Relaxed structures from a DFT study of these cases:
- N on O's site near the interface of amorphous SiO2 on amorphous InGaZnO4 (model 2)
- N on O's site with added H near the interface of amorphous SiO2 on amorphous InGaZnO4 (model 2)

They can include metastable forms and reference structures, such as a clean host or a free molecule. Learned potentials proposed many of the starting structures, and made any amorphous part.

A periodic cell (Ga20HIn20NO149Si35Zn20, charge +1, net moment 1 μB), relaxed in r2SCAN:
246
Lattice="11 0 0 0 11 0 0 0 26.7144" pbc="T T T"
In 8.365 5.724 0.064
In 10.995 9.029 0.1
Zn 9.004 1.17 0.24
O 6.968 1.423 0.168
O 3.52 9.052 0.165
O 7.229 3.917 0.546
Zn 10.723 3.511 0.617
O 6.708 6.873 0.751
Zn 5.871 0.123 0.94
O 6.794 9.449 0.92
Ga 2.546 10.514 1.124
O 9.712 10.565 1.058
Zn 2.661 7.555 1.242
O 9.746 7.848 1.355
Zn 2.35 2.548 1.711
O 3.952 6.227 1.688
O 4.232 0.041 1.811
O 9.538 2.402 1.798
O 1.437 9.179 1.833
O 1.013 4.067 2.019
O 9.07 5.325 2.083
O 1.629 0.846 2.191
Zn 10.705 6.539 2.349
In 8.457 9.212 2.305
Zn 10.579 0.745 2.466
In 7.894 3.427 2.592
In 5.718 6.633 2.589
O 1.486 6.829 2.938
O 3.501 3.305 2.992
In 2.83 5.237 3.184
O 6.609 2.01 3.411
O 7.462 7.626 3.468
Ga 4.584 10.247 3.471
O 6.757 5.056 3.644
Ga 1.612 8.579 3.647
O 8.989 10.842 3.558
O 3.524 8.76 3.721
In 0.068 3.601 3.804
Ga 8.495 5.971 3.833
O 6.399 10.181 3.757
Zn 4.808 2.393 4.017
Zn 1.929 0.844 4.301
O 0.146 1.621 4.258
O 9.147 4.041 4.403
O 4.441 6.244 4.41
O 10.072 6.71 4.424
O 3.882 0.608 4.51
Ga 7.317 0.677 4.488
O 0.87 10.004 4.632
O 1.542 4.641 5.076
Zn 6.899 8.648 5.136
Zn 10.078 0.021 5.178
Ga 5.735 5.134 5.33
Ga 3.721 7.708 5.443
O 1.789 7.776 5.537
O 4.579 3.629 5.611
O 8.665 1.288 5.681
O 5.048 9.003 5.957
O 8.382 9.535 6.046
Ga 2.768 3.62 6.125
In 0.243 6.316 6.129
O 6.646 6.721 6.134
O 6.216 0.946 6.231
O 2.335 1.805 6.237
In 9.049 3.253 6.419
O 7.054 4.213 6.394
In 4.332 0.041 6.517
Ga 1.095 9.453 6.472
O 10.985 10.973 6.916
O 3.969 6.665 7.011
O 9.553 5.301 7.113
Zn 7.867 0.393 7.348
Zn 6.138 2.702 7.255
Ga 7.745 5.787 7.326
O 2.692 9.884 7.252
Ga 0.893 1.492 7.405
O 10.888 3.021 7.429
O 10.875 8.312 7.444
Zn 5.555 7.722 7.5
Ga 9.051 8.819 7.575
O 2.806 4.103 7.889
O 8.027 2.278 8.122
O 1.069 6.081 8.173
Ga 2.97 5.949 8.352
O 8.213 7.387 8.359
O 4.427 0.619 8.566
Zn 0.043 4.482 8.723
O 8.365 10.111 8.764
Zn 3.349 2.499 8.858
O 5.403 3.055 8.993
O 5.411 8.752 9.033
O 1.678 1.425 9.069
O 7.203 5.224 9.06
Ga 0.66 7.802 9.23
In 3.524 9.713 9.171
O 2.576 7.736 9.527
Ga 8.593 2.683 9.82
O 4.194 5.764 9.774
Ga 8.725 6.155 9.826
Ga 5.662 4.64 9.912
O 0.496 9.569 10.007
Zn 9.812 10.55 10.029
O 9.963 1.487 10.121
O 9.486 4.357 10.157
O 10.353 7.028 10.25
In 6.995 8.908 10.331
In 5.268 1.325 10.431
Ga 0.687 1.985 10.496
O 3.69 2.644 10.829
O 1.034 3.816 10.781
O 3.483 10.605 11.044
O 7.344 2.124 11.097
Ga 3.728 7.079 11.102
O 7.88 7.098 11.18
O 6.077 10.611 11.311
O 8.704 9.72 11.51
Ga 2.725 3.915 11.64
O 5.915 4.727 11.737
In 1.554 10.129 11.721
O 5.322 7.871 11.836
Zn 10.569 4.654 11.921
O 0.911 1.118 12.081
O 3.032 5.677 12.208
O 2.72 8.269 12.243
In 9.653 7.953 12.264
In 7.604 0.364 12.471
Zn 6.904 3.364 12.668
In 6.689 6.391 12.78
In 4.38 9.642 12.755
N 10.779 6.277 12.933
Zn 1.526 7.014 13.092
O 0.283 9.155 13.244
O 2.562 3.422 13.404
O 6.179 1.817 13.497
O 10.288 3.39 13.619
O 8.039 4.689 13.575
O 8.13 7.577 13.841
O 2.448 10.501 13.785
O 8.969 0.676 13.874
In 0.941 2.084 13.896
H 10.524 6.098 13.904
O 5.614 10.454 14.173
In 3.473 5.053 14.263
O 5.275 6.222 14.401
Si 1.134 9.868 14.46
Si 9.129 4.015 14.6
Si 5.603 0.964 14.765
O 0.174 0.076 15.02
O 2.183 6.478 15.065
O 4.145 1.512 15.227
Si 9.53 10.95 15.171
Si 8.15 8.088 15.376
O 9.008 9.445 15.358
O 8.27 2.975 15.486
O 4.017 8.236 15.596
O 1.644 2.483 15.728
O 9.843 4.978 15.731
Si 5.29 7.236 15.706
O 1.415 8.883 15.7
O 6.587 8.155 15.822
Si 2.513 7.753 16.029
O 6.576 1.091 16.067
Si 3.165 2.397 16.143
O 3.891 3.963 16.149
O 9.172 0.735 16.528
Si 7.957 1.793 16.538
O 8.833 7.174 16.5
O 5.082 6.212 16.946
Si 9.39 5.786 17.08
Si 4.65 4.733 17.426
O 2.532 7.517 17.611
O 3.165 1.929 17.674
O 5.915 3.878 17.863
O 8.255 4.99 17.906
O 7.929 2.353 18.049
O 10.548 6.142 18.152
O 0.745 0.765 18.417
Si 7.388 3.787 18.536
O 3.627 4.817 18.645
Si 2.018 1.752 18.795
Si 2.562 7.908 19.182
O 1.396 3.167 19.266
O 9.86 9.76 19.272
O 2.977 9.444 19.452
Si 10.851 0.036 19.574
Si 10.845 6.527 19.71
O 1.115 7.517 19.763
O 2.89 1.064 19.98
O 3.636 7.032 19.993
O 7.355 3.849 20.143
Si 3.789 5.443 20.141
O 9.921 1.119 20.368
O 9.678 7.404 20.438
O 0.12 5.13 20.506
Si 2.553 10.585 20.532
Si 9.286 8.97 20.617
O 0.955 10.494 20.643
Si 1.257 3.977 20.661
O 5.251 5.238 20.722
O 2.651 4.729 21.03
O 7.696 9.03 20.988
Si 6.484 4.45 21.373
Si 9.396 0.572 21.811
O 0.989 2.857 21.8
O 7.774 0.522 21.925
O 9.819 9.957 21.855
O 3.188 10.452 21.985
O 7.346 5.483 22.237
Si 7.239 9.996 22.241
O 5.858 3.261 22.269
O 5.648 9.867 22.338
O 10.044 1.499 22.961
Si 4.392 10.601 23.025
Si 0.465 2.252 23.192
O 4.85 1.105 23.38
O 9.61 4.957 23.408
O 8.849 7.384 23.398
Si 8.259 5.865 23.512
Si 5.289 2.629 23.619
O 7.83 9.702 23.736
O 1.383 1.203 24.048
O 3.936 3.364 24.199
O 0.477 3.467 24.249
O 0.922 6.005 24.299
Si 8.868 8.651 24.407
O 3.889 9.916 24.394
Si 10.77 4.88 24.503
O 6.439 2.799 24.766
O 3.2 7.35 24.83
O 7.527 5.612 24.903
O 10.287 9.199 24.891
Si 2.038 6.373 25.411
Si 3.994 8.657 25.387
O 5.575 8.308 25.473
Si 1.193 1.258 25.669
Si 3.447 3.522 25.728
O 8.165 8.141 25.813
O 2.735 4.956 25.937
O 10.218 4.896 26.054
O 10.771 1.817 26.213
O 2.364 2.358 26.275
O 1.515 10.804 26.299
Si 6.345 2.882 26.382
O 1.284 7.147 26.619
Si 6.737 8.219 26.557
O 4.742 3.166 26.688

A periodic cell (Ga20HIn20NO149Si35Zn20, charge +4, net moment 2 μB), relaxed in r2SCAN:
246
Lattice="11 0 0 0 11 0 0 0 26.7144" pbc="T T T"
In 10.933 9.119 0.047
O 1.277 6.915 0.065
O 3.606 9.111 0.132
Zn 8.967 1.148 0.173
O 6.971 1.368 0.199
Zn 10.738 3.436 0.471
O 7.218 3.861 0.543
O 6.632 6.83 0.7
Zn 5.839 0.055 0.929
O 6.781 9.412 0.861
O 9.678 10.578 0.981
Zn 2.771 7.66 1.133
Ga 2.552 10.525 1.068
O 9.868 7.896 1.376
Zn 2.424 2.536 1.62
Zn 10.97 6.319 1.6
O 3.86 6.267 1.724
O 4.199 0.06 1.822
O 9.628 2.445 1.843
O 1.041 4.149 1.842
O 1.515 9.109 1.77
O 9.091 5.393 1.952
O 1.571 0.856 2.084
In 8.485 9.227 2.229
Zn 10.508 0.666 2.431
In 7.931 3.502 2.585
In 5.654 6.7 2.566
O 3.458 3.297 2.998
In 2.777 5.238 3.156
O 1.16 6.706 3.214
O 7.333 7.751 3.34
O 6.632 2.101 3.409
In 0.052 3.402 3.505
Ga 4.538 10.245 3.485
O 8.928 10.801 3.541
O 6.81 5.156 3.584
Ga 8.505 6.199 3.569
Ga 1.577 8.535 3.569
O 3.492 8.721 3.717
O 6.336 10.239 3.779
Zn 4.817 2.413 3.984
Zn 1.911 0.697 4.084
O 0.235 1.574 4.334
O 9.31 4.134 4.287
Ga 7.353 0.706 4.399
O 4.445 6.247 4.449
O 3.798 0.641 4.476
O 0.913 9.932 4.588
O 9.566 7.136 4.677
O 1.563 4.529 4.949
Zn 10.085 0.012 5.14
Zn 6.942 8.709 5.11
Ga 5.856 5.197 5.283
In 0.24 6.239 5.299
Ga 3.716 7.717 5.463
O 8.652 1.304 5.631
O 4.671 3.703 5.631
O 1.769 7.722 5.622
O 5.035 9.016 5.953
Ga 2.852 3.698 6.073
O 6.184 1 6.19
In 9.122 3.209 6.248
O 6.717 6.792 6.159
O 8.325 9.552 6.237
O 7.227 4.283 6.321
In 4.318 0.124 6.473
Ga 1.151 9.426 6.461
O 2.609 1.914 6.575
O 9.836 5.269 6.827
O 0.042 10.938 6.878
Zn 6.19 2.774 7.139
Ga 8.02 5.866 7.127
O 3.897 6.761 7.123
Zn 7.839 0.355 7.255
Ga 0.95 1.433 7.346
O 2.72 9.957 7.26
O 10.849 2.888 7.418
Zn 5.58 7.729 7.471
O 0.036 8.457 7.714
Ga 9.183 8.821 7.656
O 2.48 4.328 7.8
Zn 0.338 4.634 7.96
O 7.988 2.262 8.104
O 8.73 7.172 8.39
Ga 2.881 6.078 8.455
O 4.505 0.665 8.566
Zn 3.269 2.544 8.662
O 5.274 3.21 8.813
O 6.995 5.444 8.853
O 8.368 10.051 8.861
O 5.451 8.713 9.047
O 1.645 1.4 9.086
O 1.023 6.064 9.087
In 3.651 9.818 9.139
Ga 0.756 7.914 9.339
O 2.612 8.004 9.656
Ga 8.503 2.712 9.769
Ga 5.561 4.746 9.78
O 4.049 5.811 9.89
Ga 8.386 6.059 9.871
Zn 9.665 10.706 10.134
O 9.906 1.605 10.227
In 5.265 1.531 10.313
H 0.883 4.595 10.312
In 6.946 9.123 10.344
O 9.191 4.427 10.36
Ga 0.678 2.001 10.463
O 0.012 9.206 10.558
O 3.625 2.793 10.697
O 0.99 3.861 10.965
O 3.361 10.655 11.033
O 7.234 2.225 11.087
Ga 3.725 7.189 11.186
O 8.046 7.324 11.153
O 5.926 10.782 11.294
O 6.085 4.912 11.581
O 10.724 6.745 11.58
O 8.488 10.011 11.638
Ga 2.833 4.023 11.7
O 5.365 7.998 11.849
In 1.532 10.116 11.767
O 0.868 1.12 12.048
Zn 9.99 4.247 12.118
O 3.047 5.772 12.335
O 2.778 8.363 12.374
In 9.547 8.456 12.409
In 7.354 0.554 12.611
Zn 6.895 3.521 12.633
N 0.116 6.045 12.556
In 6.713 6.551 12.723
In 4.394 9.82 12.712
O 2.7 3.407 13.41
O 8.325 4.642 13.444
Zn 1.664 7.149 13.38
O 0.358 8.887 13.47
O 6.077 2.109 13.604
O 10.44 3.334 13.765
O 8.321 7.459 13.832
O 2.325 10.618 13.8
O 8.906 0.775 13.858
In 1.133 1.991 13.897
O 5.673 10.677 14.095
In 3.506 5.043 14.374
O 5.34 6.206 14.356
Si 1.127 9.877 14.587
Si 9.248 4.006 14.694
Si 5.554 1.147 14.824
O 0.099 0.068 14.993
Si 9.454 0.014 15.137
O 2.21 6.529 15.165
O 8.988 9.472 15.173
O 4.054 1.51 15.28
Si 8.239 8.066 15.363
O 8.283 3.022 15.508
O 4.095 8.235 15.591
O 1.632 2.566 15.739
Si 5.355 7.215 15.676
O 6.659 8.134 15.689
O 9.895 5.025 15.778
O 1.552 8.985 15.84
O 6.518 1.232 16.118
Si 2.614 7.806 16.145
Si 3.131 2.438 16.226
O 3.915 3.973 16.205
O 9.081 0.71 16.525
O 8.931 7.246 16.53
Si 7.943 1.851 16.581
O 5.152 6.199 16.908
Si 9.439 5.831 17.135
Si 4.686 4.758 17.485
O 3.124 1.957 17.734
O 2.67 7.537 17.7
O 5.941 3.893 17.915
O 8.251 5.06 17.898
O 7.997 2.416 18.072
O 10.597 6.16 18.194
O 0.699 0.799 18.431
Si 7.429 3.838 18.569
O 3.627 4.896 18.655
Si 1.958 1.785 18.846
O 1.352 3.217 19.273
Si 2.616 7.937 19.283
O 9.827 9.774 19.266
O 3.013 9.478 19.507
Si 10.812 0.048 19.588
Si 10.873 6.562 19.759
O 1.145 7.548 19.786
O 2.831 1.109 20.026
O 3.657 7.045 20.114
O 7.423 3.864 20.163
Si 3.789 5.447 20.191
O 9.883 1.127 20.384
O 9.689 7.426 20.451
O 0.126 5.173 20.564
Si 9.267 8.982 20.618
O 0.927 10.486 20.633
Si 2.522 10.619 20.562
Si 1.239 3.999 20.688
O 5.257 5.168 20.708
O 7.676 9.015 20.974
O 2.652 4.712 21.055
Si 6.512 4.44 21.374
Si 9.346 0.575 21.821
O 0.949 2.864 21.802
O 7.726 0.502 21.939
O 9.789 9.966 21.86
O 3.145 10.501 22.015
O 7.353 5.533 22.173
Si 7.203 9.966 22.229
O 5.942 3.24 22.287
O 5.611 9.814 22.297
O 9.99 1.509 22.972
Si 4.392 10.583 23.003
Si 0.42 2.244 23.18
O 4.917 1.057 23.383
O 9.599 4.937 23.381
O 8.876 7.364 23.379
Si 8.255 5.864 23.456
Si 5.348 2.581 23.609
O 7.779 9.654 23.732
O 1.351 1.175 24.002
O 3.978 3.304 24.171
O 0.456 3.447 24.263
O 0.914 5.987 24.346
Si 8.854 8.629 24.38
O 3.868 9.882 24.358
Si 10.748 4.866 24.479
O 6.469 2.746 24.786
O 7.461 5.578 24.81
O 10.271 9.201 24.842
O 3.133 7.331 24.948
Si 4.011 8.642 25.346
O 5.578 8.254 25.4
Si 2.034 6.264 25.472
Si 1.173 1.198 25.613
Si 3.466 3.429 25.685
O 8.175 8.075 25.8
O 2.765 4.86 25.925
O 10.179 4.898 26.036
O 10.748 1.753 26.169
O 2.363 2.275 26.231
O 1.491 10.74 26.249
Si 6.339 2.808 26.392
Si 6.724 8.18 26.507
O 4.73 3.067 26.689
In 8.25 5.655 26.672

A periodic cell (Ga20HIn20NO149Si35Zn20, charge +4, net moment 2 μB), relaxed in r2SCAN:
246
Lattice="11 0 0 0 11 0 0 0 26.7144" pbc="T T T"
In 10.925 9.123 0.047
O 1.276 6.907 0.066
O 3.581 9.11 0.111
Zn 8.97 1.156 0.18
O 6.978 1.385 0.196
Zn 10.736 3.444 0.478
O 7.215 3.878 0.56
O 6.616 6.845 0.708
Zn 5.843 0.082 0.93
O 6.76 9.423 0.875
O 9.675 10.58 0.989
Zn 2.779 7.65 1.126
Ga 2.545 10.517 1.065
O 9.851 7.887 1.361
Zn 2.421 2.535 1.621
Zn 10.975 6.329 1.619
O 3.861 6.263 1.741
O 4.199 0.047 1.813
O 9.626 2.448 1.848
O 1.046 4.143 1.846
O 1.515 9.095 1.771
O 9.101 5.393 1.985
O 1.578 0.85 2.078
In 8.473 9.227 2.228
Zn 10.514 0.668 2.432
In 7.931 3.497 2.601
In 5.661 6.689 2.585
O 3.45 3.287 3.014
In 2.773 5.233 3.171
O 1.148 6.692 3.235
O 6.633 2.083 3.403
O 7.356 7.735 3.353
In 0.046 3.413 3.511
Ga 4.547 10.231 3.471
O 8.929 10.794 3.549
O 6.814 5.144 3.604
Ga 8.518 6.178 3.615
Ga 1.591 8.515 3.572
O 3.509 8.702 3.711
O 6.343 10.227 3.783
Zn 4.823 2.402 3.983
Zn 1.922 0.697 4.084
O 0.24 1.572 4.313
O 9.311 4.128 4.317
Ga 7.356 0.699 4.411
O 3.813 0.625 4.471
O 4.451 6.228 4.462
O 0.941 9.927 4.579
O 9.554 7.087 4.775
O 1.565 4.512 4.965
Zn 10.093 0.027 5.127
Zn 6.947 8.696 5.116
Ga 5.859 5.18 5.305
In 0.253 6.216 5.389
Ga 3.73 7.704 5.466
O 8.66 1.318 5.635
O 4.671 3.674 5.639
O 1.789 7.711 5.622
O 5.044 8.998 5.957
Ga 2.842 3.626 6.058
O 6.193 0.992 6.194
O 6.721 6.79 6.164
In 9.147 3.204 6.293
O 7.237 4.281 6.345
O 8.302 9.563 6.253
Ga 1.171 9.433 6.443
In 4.336 0.084 6.463
O 2.579 1.848 6.557
O 0.032 10.927 6.85
O 9.854 5.222 6.902
Zn 6.206 2.764 7.148
Ga 8.046 5.881 7.117
O 3.921 6.751 7.133
Zn 7.849 0.353 7.261
O 2.742 9.923 7.274
Ga 0.937 1.394 7.387
O 10.852 2.855 7.519
Zn 5.596 7.73 7.497
O 0.039 8.481 7.673
Ga 9.191 8.838 7.654
O 2.518 4.206 7.809
O 8.014 2.233 8.134
Zn 0.302 4.572 8.176
Ga 2.905 5.938 8.37
O 8.779 7.178 8.38
O 4.525 0.697 8.556
Zn 3.263 2.44 8.639
O 5.342 3.234 8.83
O 6.963 5.553 8.846
O 1.112 6.153 8.915
O 8.384 10.051 8.883
O 5.446 8.765 9.044
O 1.648 1.195 9.1
In 3.654 9.886 9.177
Ga 0.773 7.93 9.276
Ga 8.564 2.701 9.786
Ga 5.557 4.797 9.756
O 3.999 5.832 9.876
Ga 8.401 6.071 9.856
O 2.524 8.213 9.902
Zn 9.676 10.716 10.157
In 5.327 1.572 10.298
O 9.949 1.6 10.329
O 9.204 4.441 10.322
In 6.955 9.134 10.352
Ga 0.781 1.877 10.524
O 10.939 9.129 10.546
O 3.59 2.719 10.603
O 7.277 2.261 11.117
O 1.02 3.638 11.061
O 8.079 7.332 11.147
O 3.417 10.659 11.133
Ga 3.708 7.19 11.209
O 5.983 10.822 11.304
Ga 2.794 4.034 11.543
O 5.993 4.957 11.562
O 10.783 6.681 11.636
In 1.601 9.869 11.683
O 8.508 10.033 11.678
O 5.403 7.983 11.816
Zn 10.354 4.135 11.894
O 0.933 0.874 12.066
O 2.941 5.759 12.296
In 9.588 8.44 12.346
O 2.881 8.321 12.542
In 7.438 0.596 12.613
Zn 6.765 3.555 12.597
N 0.076 5.97 12.639
In 6.766 6.551 12.742
In 4.502 9.778 12.726
O 3.212 3.311 13.208
Zn 1.669 7.077 13.423
O 0.407 8.874 13.43
In 1.991 1.649 13.647
O 6.169 2.077 13.643
O 7.946 4.853 13.557
H 9.708 2.341 13.68
O 9.999 3.331 13.673
O 9.068 0.96 13.827
O 8.357 7.58 13.831
O 2.416 10.562 13.912
O 5.733 10.66 14.133
In 3.601 5.018 14.276
O 5.326 6.27 14.339
Si 1.139 9.821 14.604
Si 8.938 4.202 14.674
Si 5.615 1.126 14.855
Si 9.53 0.132 15.139
O 8.832 9.679 15.144
O 0.144 10.991 15.066
O 2.279 6.434 15.179
O 4.089 1.515 15.264
Si 8.229 8.204 15.345
O 1.744 2.671 15.377
O 8.101 3.15 15.536
O 4.084 8.245 15.636
O 9.752 5.154 15.695
Si 5.352 7.24 15.679
O 6.652 8.161 15.687
O 1.513 8.856 15.817
Si 3.128 2.51 16.147
O 6.542 1.216 16.178
O 3.952 3.995 16.187
Si 2.619 7.733 16.155
O 9.159 0.906 16.484
O 8.975 7.423 16.521
Si 7.933 1.943 16.607
O 5.178 6.213 16.91
Si 9.382 5.958 17.095
Si 4.689 4.783 17.483
O 2.947 1.986 17.615
O 2.655 7.492 17.716
O 5.929 3.912 17.944
O 8.177 5.192 17.853
O 8.032 2.522 18.091
O 10.561 6.18 18.161
O 0.612 0.793 18.402
Si 7.429 3.939 18.57
O 3.611 4.899 18.641
Si 1.864 1.785 18.795
O 1.274 3.211 19.25
Si 2.586 7.92 19.29
O 9.785 9.766 19.265
O 2.992 9.46 19.51
Si 10.764 0.042 19.585
Si 10.835 6.564 19.736
O 1.103 7.553 19.778
O 2.803 1.105 19.918
O 3.611 7.026 20.138
O 7.444 3.979 20.165
Si 3.752 5.427 20.19
O 9.843 1.121 20.386
O 9.646 7.417 20.434
O 0.082 5.171 20.535
Si 2.504 10.638 20.525
Si 9.231 8.972 20.618
O 0.907 10.504 20.611
Si 1.183 3.987 20.67
O 5.21 5.144 20.727
O 2.605 4.681 21.03
O 7.643 9.005 20.979
Si 6.495 4.465 21.39
Si 9.316 0.565 21.825
O 0.897 2.854 21.786
O 7.696 0.494 21.933
O 9.766 9.957 21.853
O 3.142 10.594 21.976
O 7.287 5.567 22.224
Si 7.17 9.961 22.23
O 5.965 3.223 22.276
O 5.577 9.811 22.286
O 9.962 1.494 22.978
Si 4.371 10.6 22.991
Si 0.388 2.239 23.177
O 4.935 1.051 23.412
O 9.563 4.949 23.39
O 8.857 7.379 23.393
Si 8.225 5.884 23.487
Si 5.366 2.583 23.61
O 7.751 9.663 23.731
O 1.332 1.181 23.997
O 3.991 3.306 24.162
O 0.422 3.449 24.248
O 0.894 5.984 24.348
O 3.82 9.866 24.318
Si 8.832 8.648 24.389
Si 10.721 4.869 24.481
O 6.484 2.77 24.787
O 10.249 9.225 24.844
O 7.454 5.605 24.853
O 3.124 7.32 24.937
Si 3.988 8.642 25.327
O 5.562 8.277 25.397
Si 2.022 6.258 25.467
Si 1.169 1.201 25.611
Si 3.47 3.427 25.675
O 8.155 8.105 25.81
O 2.757 4.853 25.911
O 10.165 4.897 26.041
O 10.749 1.762 26.174
O 2.369 2.271 26.219
O 1.48 10.741 26.246
Si 6.347 2.829 26.395
Si 6.701 8.195 26.513
O 4.733 3.074 26.683
In 8.257 5.681 26.711

A periodic cell (Ga20HIn20NO149Si35Zn20, charge +4, net moment 2 μB), relaxed in r2SCAN:
246
Lattice="11 0 0 0 11 0 0 0 26.7144" pbc="T T T"
Zn 8.757 1.358 0.076
O 4.538 3.214 0.077
O 1.164 7.024 0.125
O 3.607 9.023 0.132
O 6.757 1.49 0.337
In 10.684 9.15 0.298
Zn 10.773 3.445 0.499
O 7.043 4.006 0.629
O 6.547 9.557 0.711
O 6.624 6.936 0.767
Ga 2.561 10.382 0.836
O 9.377 10.707 0.896
Zn 5.634 0.204 1.189
Zn 2.719 7.672 1.239
O 3.784 0.494 1.534
Zn 0.046 6.09 1.534
Zn 2.785 2.18 1.588
O 9.417 2.539 1.628
O 3.853 6.229 1.638
O 1.317 9.293 1.721
O 0.994 4.343 1.838
O 9.102 5.629 1.825
O 9.613 8.233 2.03
Zn 10.24 0.822 2.271
In 8.047 9.699 2.26
O 1.088 1.396 2.501
In 5.591 6.766 2.58
In 8.062 3.78 2.656
O 3.361 3.227 3.062
In 2.796 5.221 3.051
Ga 8.7 6.955 3.094
O 1.096 6.832 3.155
O 3.437 8.774 3.188
O 6.226 10.736 3.212
O 7.149 8.046 3.375
In 0.494 3.205 3.537
O 6.839 5.328 3.519
Ga 1.559 8.665 3.523
O 8.906 0.103 3.605
O 6.719 2.447 3.585
Ga 4.582 10.088 3.769
Zn 4.851 2.47 3.939
O 9.683 3.996 4.095
Zn 1.81 0.749 4.235
O 3.745 0.639 4.403
Ga 7.337 0.95 4.438
O 4.414 6.283 4.427
O 0.853 10.018 4.602
O 9.337 6.9 4.841
O 1.784 4.606 4.887
In 0.363 6.259 5.124
Zn 10.083 0.117 5.245
O 0.428 1.88 5.208
Ga 5.978 5.228 5.177
Zn 6.883 8.549 5.309
O 4.961 9.14 5.396
Ga 3.758 7.672 5.544
O 1.85 7.831 5.485
O 4.843 3.774 5.654
O 8.636 1.363 5.819
In 9.502 3.219 6.016
O 6.166 0.995 6.064
Ga 3.014 3.812 6.099
O 6.68 6.736 6.139
O 8.327 9.533 6.149
O 7.593 4.314 6.239
Ga 8.496 6.018 6.354
In 4.203 0.387 6.47
Ga 1.181 9.486 6.475
O 2.731 2.039 6.647
O 10.285 5.252 6.6
Zn 6.368 2.91 7.03
O 0.082 10.938 7.002
O 2.836 9.91 7.149
Zn 7.766 0.235 7.233
O 3.9 6.863 7.192
Ga 0.906 1.577 7.261
O 0.038 8.414 7.613
Ga 9.188 8.758 7.565
O 10.623 2.867 7.787
O 2.491 4.43 7.769
Zn 5.713 7.015 7.922
Zn 0.452 4.584 8.039
O 8.695 6.999 8.013
O 7.553 1.825 8.444
O 4.522 0.636 8.53
Ga 2.818 6.151 8.491
O 5.285 3.239 8.656
Zn 3.329 2.55 8.76
O 5.575 8.746 8.772
O 8.397 9.903 8.798
O 1.688 1.514 9.033
O 6.505 5.594 9.013
O 0.995 6.126 9.071
In 3.749 9.762 9.066
Ga 0.72 7.924 9.281
Ga 8.137 6.085 9.533
Ga 8.66 2.555 9.692
O 2.552 8.096 9.66
In 5.85 1.524 9.833
O 9.108 4.447 9.888
O 4.01 5.985 9.888
Ga 5.234 4.576 10.028
H 10.06 4.558 10.077
Zn 9.663 10.576 10.082
O 9.971 1.431 10.184
In 6.907 9.106 10.269
Ga 0.713 1.916 10.488
O 3.792 3.317 10.595
O 10.946 9.076 10.551
O 8.046 7.281 10.94
O 3.307 10.572 10.956
O 0.736 3.709 11.079
O 5.972 10.86 11.129
O 7.46 2.273 11.152
Ga 3.618 7.225 11.215
Ga 2.535 4.066 11.645
O 8.454 9.941 11.577
O 6.091 4.831 11.721
O 10.651 6.541 11.717
O 5.336 8.066 11.709
In 1.51 9.989 11.746
O 0.891 0.964 12.036
O 2.931 5.782 12.335
In 9.537 8.366 12.3
Zn 10.482 3.994 12.54
O 2.801 8.368 12.471
In 7.389 0.527 12.568
In 6.633 6.617 12.568
In 4.409 9.897 12.588
Zn 7.092 3.521 12.719
N 0.106 5.967 12.741
O 2.673 3.341 13.326
Zn 1.684 7.086 13.446
O 0.343 8.841 13.408
O 8.702 4.317 13.527
O 6.248 2.079 13.67
O 8.28 7.386 13.704
O 2.263 10.612 13.868
O 8.775 0.342 13.999
In 1.392 1.704 13.953
O 5.68 10.649 13.986
O 10.604 2.847 14.07
In 3.575 4.922 14.296
O 5.33 6.207 14.264
Si 1.08 9.769 14.597
Si 5.626 1.081 14.802
Si 9.436 3.646 14.886
O 0.062 10.904 15.122
O 4.119 1.468 15.226
O 2.304 6.389 15.187
Si 8.236 7.827 15.308
Si 9.433 10.709 15.284
O 9.193 9.106 15.401
Si 5.377 7.188 15.602
O 6.67 8.127 15.574
O 4.111 8.196 15.586
O 8.348 2.782 15.679
O 1.771 2.512 15.76
O 1.535 8.799 15.774
O 10.095 4.688 15.947
Si 2.656 7.698 16.134
O 6.493 1.04 16.16
Si 3.26 2.39 16.247
O 4.062 3.907 16.173
O 8.657 6.719 16.36
O 9.007 0.405 16.663
Si 7.917 1.591 16.698
O 5.261 6.158 16.836
Si 9.482 5.582 17.172
Si 4.802 4.731 17.444
O 2.715 7.513 17.701
O 3.254 1.899 17.758
O 6.047 3.884 17.93
O 8.498 4.722 18.101
O 7.881 2.134 18.202
O 10.546 6.291 18.151
O 0.776 0.758 18.44
O 3.702 4.897 18.581
Si 7.471 3.62 18.67
Si 2.042 1.751 18.833
O 1.416 3.189 19.217
Si 2.651 7.932 19.272
O 9.867 9.767 19.316
O 3.051 9.471 19.516
Si 10.871 0.035 19.603
Si 10.884 6.593 19.727
O 1.174 7.554 19.768
O 2.88 1.099 20.055
Si 3.831 5.436 20.122
O 3.697 7.035 20.093
O 7.383 3.664 20.267
O 9.941 1.133 20.38
O 0.15 5.163 20.462
O 9.741 7.44 20.514
Si 1.272 4 20.613
O 5.292 5.136 20.64
Si 2.571 10.605 20.582
Si 9.313 8.996 20.68
O 0.975 10.478 20.663
O 2.682 4.713 20.98
O 7.725 9.028 21.069
Si 6.498 4.416 21.393
Si 9.392 0.613 21.824
O 0.98 2.893 21.756
O 9.838 10.005 21.906
O 7.775 0.534 21.973
O 3.203 10.474 22.033
O 7.359 5.572 22.092
Si 7.267 10.007 22.308
O 5.87 3.344 22.415
O 5.676 9.882 22.424
O 10.011 1.587 22.954
Si 0.444 2.317 23.147
Si 4.41 10.634 23.06
O 4.844 1.136 23.439
O 9.514 4.923 23.386
Si 8.201 5.892 23.416
O 8.862 7.381 23.431
Si 5.242 2.666 23.706
O 7.866 9.709 23.814
O 1.343 1.244 24.004
O 3.852 3.373 24.238
O 0.487 3.546 24.206
O 0.744 6.111 24.38
O 3.877 9.923 24.418
Si 10.672 4.897 24.477
Si 8.871 8.619 24.465
O 7.337 5.626 24.733
O 6.317 2.842 24.92
O 2.994 7.392 24.916
O 10.297 9.081 25.025
O 5.525 8.131 25.348
Si 3.985 8.608 25.309
Si 1.877 6.374 25.486
Si 1.067 1.285 25.602
Si 3.301 3.538 25.733
O 2.586 4.964 25.936
O 8.141 8.09 25.881
O 10.096 4.888 26.028
O 10.62 1.832 26.078
O 2.221 2.364 26.271
O 1.334 10.853 26.302
Si 6.159 2.923 26.527
Si 6.638 8.235 26.5
In 8.118 5.643 26.584
